Relaxed surfaces of GdCd7Zn8Te7AsSe8 (R3m)

Miller indices refer to the conventional cell with roughly a = 8.6 Å, c = 42.1 Å. A slab's termination, or an adsorbate's site, needn't be the most stable one. Unless it was free, the lattice is the bulk crystal's, which may come from another functional.

A (11-20) slab (3 As, 21 Cd, 3 Gd, 24 Se, 21 Te and 24 Zn atoms, net moment 21 μB), relaxed in r2SCAN+rVV10 with the first 32 atoms held:
96
Lattice="14.9091 0 0 -4.9761 14.0644 0 0 0 26.3325" pbc="T T F"
Zn 6.128 13.923 11.997
Se -1.177 6.127 12.1
Te 10.946 2.537 12.21
Te 3.563 2.582 12.187
Cd 6.237 3.529 12.187
Cd 13.551 3.461 12.207
Se 6.259 6.162 12.197
Zn 1.14 6.986 12.164
Te 1.075 9.614 12.178
Te 8.458 9.57 12.155
Cd 11.063 10.493 12.158
Cd 3.749 10.561 12.178
Se 3.771 13.194 12.168
Zn -1.348 14.018 12.201
Se -3.665 13.159 12.265
Zn 8.616 6.891 12.368
Cd 7.573 0.042 14.336
Se 0.005 2.639 14.336
Se 7.495 2.669 14.336
Zn 2.311 3.455 14.336
Zn 9.752 3.678 14.336
Te 2.322 6.09 14.336
As 9.757 6.09 14.336
Cd 4.996 7.037 14.336
Gd 12.355 7.009 14.336
Se 4.991 9.678 14.336
Se -2.469 9.778 14.336
Zn -0.114 10.532 14.336
Zn 7.319 10.502 14.336
Te 7.198 13.13 14.336
Te -0.089 13.156 14.336
Cd 9.805 14.049 14.336
Te 10.876 2.526 7.695
Te 3.446 2.636 7.682
Se 6.164 6.227 7.704
Se -1.29 6.276 7.661
Te 0.956 9.685 7.675
Te 8.358 9.669 7.691
Se -3.723 13.182 7.741
Se 3.73 13.27 7.7
Cd 13.186 3.824 8.334
Zn 3.294 0.182 8.411
Cd 5.877 3.76 8.404
Zn 0.757 7.227 8.397
Zn 8.201 7.215 8.434
Cd 10.788 10.667 8.405
Cd 3.379 10.813 8.396
Zn 10.806 0.032 8.531
Zn 9.85 3.39 9.943
Cd 12.409 7.003 9.872
Zn -0.103 10.448 9.937
Zn 7.296 10.652 9.946
Cd 2.591 14.03 9.93
Gd 14.842 0.013 9.998
Se 0.025 2.779 10.023
Zn 2.42 3.454 9.952
Te 2.398 6.097 10.037
Cd 5.087 7.032 9.966
Se 5.023 9.67 10.047
Se 7.506 2.616 10.059
Te 9.784 6.048 10.097
Se -2.427 9.648 10.086
Te -0.098 13.099 10.072
As 7.303 13.066 10.068
Te 10.992 2.537 16.44
Te 3.613 2.555 16.441
Zn 8.679 6.84 16.371
Se -3.675 13.179 16.399
Se 6.284 6.152 16.455
Te 8.493 9.528 16.479
Te 1.12 9.6 16.471
Cd 11.082 10.514 16.545
Se 3.833 13.209 16.5
Zn -1.335 13.966 16.521
Cd 13.641 3.372 16.588
Cd 6.283 3.515 16.554
Se -1.197 6.095 16.598
Zn 1.153 6.938 16.581
Cd 3.823 10.563 16.578
Zn 6.239 13.937 16.731
Cd 7.116 0.259 18.108
Zn 2.052 3.735 18.117
Zn 9.439 3.692 18.127
Cd 4.7 7.361 18.116
Zn -0.527 10.742 18.088
Cd 11.973 7.286 18.204
Zn 7.018 10.939 18.161
As 7.451 13.21 18.66
Se 0.035 2.62 18.767
Se 7.372 2.728 18.821
Te 2.266 6.188 18.828
Te 9.561 6.166 18.814
Se -2.593 9.802 18.783
Se 4.976 9.827 18.814
Te -0.322 13.204 18.82
Gd -4.882 13.927 18.757

A (11-20) slab (3 As, 21 Cd, 3 Gd, 24 Se, 21 Te and 24 Zn atoms, net moment 21 μB), relaxed in r2SCAN+rVV10:
96
Lattice="14.9091 0 0 -4.9761 14.0644 0 0 0 28.3542" pbc="T T F"
Te 11.016 2.446 7.639
Te 0.922 9.715 7.63
Se -1.282 6.21 7.66
Se 3.874 13.262 7.748
Zn 0.677 7.29 8.348
Cd 13.249 3.776 8.399
Cd 3.28 10.874 8.388
Zn 10.962 0.012 8.549
Se 7.375 2.748 9.612
Cd 12.109 7.26 9.604
Cd 7.328 0.151 9.727
Zn 9.704 3.469 9.727
Te 9.596 6.111 9.698
Se -2.745 9.958 9.652
Zn -0.408 10.652 9.749
Te -0.452 13.289 9.654
Se 0.189 2.303 9.816
Te 2.439 6.042 9.838
Gd -4.408 13.523 9.801
Se 5.134 9.701 9.878
As 7.704 13.138 9.954
Zn 2.148 3.532 10.419
Zn 7.218 10.869 10.425
Cd 4.927 7.196 10.465
Se -1.195 6.069 11.732
Zn 6.222 13.926 11.825
Te 10.998 2.511 11.944
Cd 6.496 3.351 11.933
Te 1.026 9.634 11.896
Se 3.816 13.202 11.862
Cd 13.619 3.379 11.965
Zn 1.065 6.996 11.989
Cd 11.216 10.387 12.03
Cd 3.701 10.582 12.048
Zn -1.232 13.891 12.038
Te 3.725 2.515 12.125
Se 6.411 6.025 12.148
Zn 8.864 6.677 12.118
Te 8.578 9.426 12.081
Se -3.622 13.115 12.314
Cd 14.643 0.094 14.177
Se 7.642 2.576 14.177
Se 0.047 2.71 14.177
Zn 2.394 3.474 14.177
Zn 9.922 3.568 14.177
As 9.923 5.995 14.177
Te 2.298 6.126 14.177
Gd -2.344 6.795 14.177
Cd 5.03 6.965 14.177
Se -2.349 9.588 14.177
Se 4.978 9.631 14.177
Zn -0.01 10.446 14.177
Zn 7.344 10.403 14.177
Te 7.157 13.046 14.177
Te 0.059 13.082 14.177
Cd 2.817 14.001 14.177
Se -3.622 13.115 16.041
Te 3.725 2.515 16.229
Se 6.411 6.025 16.206
Zn 8.864 6.677 16.236
Te 8.578 9.426 16.273
Cd 11.216 10.387 16.324
Cd 3.701 10.582 16.306
Zn -1.232 13.891 16.316
Te 10.998 2.511 16.41
Cd 6.496 3.351 16.422
Cd 13.619 3.379 16.39
Zn 1.065 6.996 16.365
Te 1.026 9.634 16.458
Se 3.816 13.202 16.492
Zn 6.222 13.926 16.529
Se -1.195 6.069 16.622
Zn 2.148 3.532 17.935
Cd 4.927 7.196 17.889
Zn 7.218 10.869 17.929
As 7.704 13.138 18.401
Se 0.189 2.303 18.538
Te 2.439 6.042 18.516
Se 5.134 9.701 18.476
Cd 7.328 0.151 18.627
Zn 9.704 3.469 18.627
Zn -0.408 10.652 18.605
Gd -4.408 13.523 18.554
Se 7.375 2.748 18.742
Te 9.596 6.111 18.656
Se -2.745 9.958 18.702
Te -0.452 13.289 18.7
Cd 12.109 7.26 18.75
Zn 10.962 0.012 19.805
Cd 13.249 3.776 19.955
Zn 0.677 7.29 20.006
Cd 3.28 10.874 19.966
Se 3.874 13.262 20.606
Te 11.016 2.446 20.715
Se -1.282 6.21 20.694
Te 0.922 9.715 20.724

A (01-18) slab (3 As, 21 Cd, 3 Gd, 24 Se, 21 Te and 24 Zn atoms, net moment 21 μB), relaxed in r2SCAN+rVV10 with the first 32 atoms held:
96
Lattice="8.6133 0 0 0 24.3563 0 0 0 26.434" pbc="T T F"
Te 0 4.447 12.041
Zn 2.339 15.216 12.024
Zn 6.274 15.216 12.024
Te 0 16.547 11.995
As 4.307 16.61 12.029
Zn 2.172 2.966 12.09
Zn 6.441 2.966 12.09
Te 4.307 4.491 12.112
Cd 2.178 21.226 12.074
Cd 6.436 21.226 12.074
Cd 2.148 9.123 12.21
Cd 6.465 9.123 12.21
Se 0 10.646 12.235
Se 4.307 10.647 12.207
Se 4.307 22.813 12.19
Se 0 22.763 12.285
Te 2.126 13.54 14.12
Te 6.487 13.54 14.12
Te 2.158 1.394 14.198
Te 6.455 1.394 14.198
Zn 4.307 12.072 14.224
Zn 4.307 24.224 14.188
Cd 0 18.145 14.25
Gd 4.307 18.2 14.28
Zn 0 24.25 14.261
Cd 0 6.084 14.358
Cd 4.307 6.135 14.439
Se 2.139 7.62 14.373
Se 6.474 7.62 14.373
Zn 0 11.907 14.362
Se 2.071 19.834 14.354
Se 6.543 19.834 14.354
Te 4.307 22.7 7.516
Te 4.307 10.648 7.552
Te 0 10.685 7.602
Se 0 4.702 7.708
Se 4.307 4.791 7.701
Se 0 16.849 7.738
As 0 22.848 7.686
Se 4.307 16.864 7.754
Zn 2.152 9.474 8.316
Zn 6.462 9.474 8.316
Zn 1.984 21.704 8.294
Zn 6.629 21.704 8.294
Cd 2.183 3.52 8.364
Cd 6.431 3.52 8.364
Cd 2.158 15.619 8.418
Cd 6.455 15.619 8.418
Zn 0 5.941 9.797
Zn 4.307 5.947 9.84
Zn 0 18.114 9.819
Cd 4.307 24.122 9.845
Te 2.15 7.462 9.939
Te 6.464 7.462 9.939
Te 2.189 19.589 9.856
Te 6.425 19.589 9.856
Cd 0 12.133 10.02
Cd 4.307 12.105 9.956
Zn 4.307 17.914 9.963
Gd 0 24.331 9.965
Se 2.291 1.556 10.069
Se 6.322 1.556 10.069
Se 2.166 13.656 10.117
Se 6.448 13.656 10.117
Te 4.307 10.391 16.243
As 0 10.508 16.274
Te 4.307 22.664 16.322
Zn 1.957 9.088 16.359
Zn 6.657 9.088 16.359
Te 0 22.69 16.388
Se 0 4.558 16.527
Cd 2.072 14.953 16.51
Cd 6.541 14.953 16.51
Se 0 16.646 16.482
Zn 2.143 21.145 16.468
Zn 6.47 21.145 16.468
Cd 2.169 3.009 16.582
Cd 6.444 3.009 16.582
Se 4.307 4.611 16.602
Se 4.307 16.538 16.565
Zn 0 6.449 17.984
Zn 4.307 6.554 18.017
Zn 0 18.507 17.956
Zn 4.307 18.471 17.987
Cd 4.307 0.416 18.118
Cd 4.307 12.426 18.053
Cd 0 0.459 18.164
Te 2.113 7.742 18.68
Te 6.5 7.742 18.68
Gd 0 11.741 18.668
Te 2.159 19.722 18.673
Te 6.455 19.722 18.673
Se 2.17 1.667 18.847
Se 6.443 1.667 18.847
Se 2.074 13.54 18.779
Se 6.539 13.54 18.779

A (01-15) slab (2 As, 14 Cd, 2 Gd, 16 Se, 14 Te and 16 Zn atoms, net moment 14 μB), relaxed in r2SCAN+rVV10 with the first 24 atoms held:
64
Lattice="8.6133 0 0 4.3067 18.7647 0 0 0 25.7355" pbc="T T F"
Zn 4.307 6.788 10.887
Zn 6.479 16.2 10.898
Zn 10.748 16.2 10.898
Zn 8.613 6.66 11.059
Se 8.613 11.835 12.031
Se 2.139 2.49 12.053
Se 6.474 2.49 12.053
Se 4.307 11.808 12.134
Cd 6.484 10.263 12.281
Cd 10.742 10.263 12.281
Cd 8.613 0.991 12.39
Cd 4.307 1.059 12.458
Te 4.307 5.691 13.277
As 8.613 5.76 13.297
Te 6.465 15.154 13.311
Te 10.762 15.154 13.311
Zn 1.968 4.402 13.612
Zn 6.646 4.402 13.612
Zn 4.307 13.708 13.716
Zn 8.613 13.666 13.651
Se 2.236 9.431 14.82
Se 6.377 9.431 14.82
Se 4.307 18.761 14.838
Se 4.307 0.002 14.865
Te 2.158 1.49 7.656
Te 6.456 1.49 7.656
Te 8.613 10.756 7.672
As 4.307 10.865 7.749
Zn 4.307 0.542 8.638
Zn 8.613 0.543 8.612
Zn 2.304 9.973 8.581
Zn 6.309 9.973 8.581
Se 4.307 5.074 9.232
Se 8.613 5.123 9.219
Se 6.549 14.546 9.182
Se 10.677 14.546 9.182
Cd 8.613 12.931 9.373
Cd 2.132 3.666 9.493
Cd 6.482 3.666 9.493
Gd 4.307 12.987 9.492
Te 2.122 8.175 10.556
Te 6.492 8.175 10.556
Te 4.307 17.631 10.626
Te 8.613 17.689 10.695
Gd 8.613 7.835 15.07
Cd 4.307 7.694 15.16
Cd 6.461 17.236 15.198
Cd 10.766 17.236 15.198
Zn 6.446 11.481 15.915
Zn 10.781 11.481 15.915
Zn 4.307 2.026 15.994
Zn 8.613 2.013 15.99
Te 2.152 3.35 16.264
Te 6.461 3.35 16.264
Te 4.307 12.815 16.326
Te 8.613 12.782 16.287
Cd 2.213 5.841 17.431
Cd 6.401 5.841 17.431
Cd 8.613 15.342 17.415
Cd 4.307 15.387 17.439
Se 8.613 7.146 17.779
Se 4.307 7.269 17.812
Se 6.473 16.67 17.821
Se 10.754 16.67 17.821

A (11-23) slab (3 As, 21 Cd, 3 Gd, 24 Se, 21 Te and 24 Zn atoms, net moment 21 μB), relaxed in r2SCAN+rVV10 with the first 35 atoms held:
96
Lattice="14.9091 0 0 2.4881 14.7098 0 0 0 27.5737" pbc="T T F"
Zn 8.616 9.782 11.648
Zn 14.732 2.552 11.808
Zn 16.05 9.916 11.829
Zn 7.264 2.445 12.004
Te 8.458 4.858 12.018
Te 1.075 4.856 12.068
Te 2.399 12.203 12.093
Te 9.686 12.216 12.07
Cd 11.063 4.419 12.831
Cd 3.749 4.404 12.899
Cd 5.085 11.749 12.927
Cd 12.293 11.776 12.877
Se 13.732 14.02 13.085
Se 4.991 6.721 13.156
Se 12.44 6.674 13.243
Se 6.259 14.089 13.163
Zn 7.319 6.327 13.88
Zn 14.795 6.313 13.906
Zn 16.05 13.666 13.871
Zn 8.616 13.891 13.885
As 7.269 1.292 14.122
Te 14.743 1.292 14.122
Te 15.984 8.647 14.132
Te 8.458 8.688 14.103
Gd 9.867 0.853 14.929
Cd 11.063 8.244 14.913
Cd 2.508 0.84 14.953
Cd 3.749 8.195 14.963
Se 3.771 3.136 15.208
Se 11.244 3.239 15.223
Se 5.007 10.493 15.235
Se 12.426 10.507 15.209
Zn 6.128 2.637 15.766
Zn 13.561 2.771 15.947
Zn 14.732 10.117 15.925
Te 9.562 4.662 7.645
Te 2.409 4.815 7.689
Te 3.547 12.195 7.719
Te 10.861 12.102 7.774
Zn 1.711 2.708 8.693
Zn 2.913 10.064 8.714
Se 13.645 6.431 8.767
Se 6.277 6.749 8.754
Se 7.512 14.039 8.808
Se 14.917 14.088 8.843
Zn 10.243 9.966 8.868
Cd 11.808 4.5 9.029
Cd 13.24 12.196 9.111
Cd 4.841 4.699 9.159
Cd 5.947 12.083 9.194
Zn 8.548 6.081 9.497
Zn 15.798 5.876 9.625
Zn 16.995 13.322 9.694
Zn 9.746 13.614 9.788
Te 8.409 1.222 9.921
Te 1.099 0.877 10.203
Te 2.323 8.202 10.196
As 9.765 8.188 10.238
Cd 11.002 0.694 10.685
Cd 3.942 0.562 10.81
Cd 5.193 7.863 10.8
Gd 12.501 7.924 10.761
Se 13.751 10.411 11.038
Se 12.439 2.936 11.093
Se 4.989 2.97 11.085
Se 6.247 10.289 11.057
Zn 7.331 10.102 16.013
Te 7.357 5 16.123
Te 14.978 5.011 16.16
Te 8.581 12.432 16.179
Te 16.001 12.435 16.202
Cd 3.783 12.047 17.028
Cd 9.992 4.562 17.175
Se 11.357 6.899 17.176
Cd 11.154 11.786 17.224
Cd 2.748 4.368 17.321
Se 3.833 6.878 17.273
Se 5.038 14.343 17.335
Zn 6.236 6.912 17.398
Zn 13.784 6.9 17.375
Se 12.345 14.307 17.463
Zn 14.768 14.335 17.488
Zn 7.472 14.356 17.469
As 7.51 8.787 18.1
Te 13.373 1.723 18.368
Te 5.921 1.811 18.35
Cd 2.445 8.769 18.393
Te 14.648 9.065 18.379
Cd 1.226 1.607 18.601
Cd 8.65 1.854 18.693
Zn 5.702 9.863 18.965
Gd 9.967 8.054 19.244
Se 11.024 10.398 19.415
Se 3.705 10.831 19.431
Se 9.926 3.852 19.608
Se 2.437 3.52 19.659
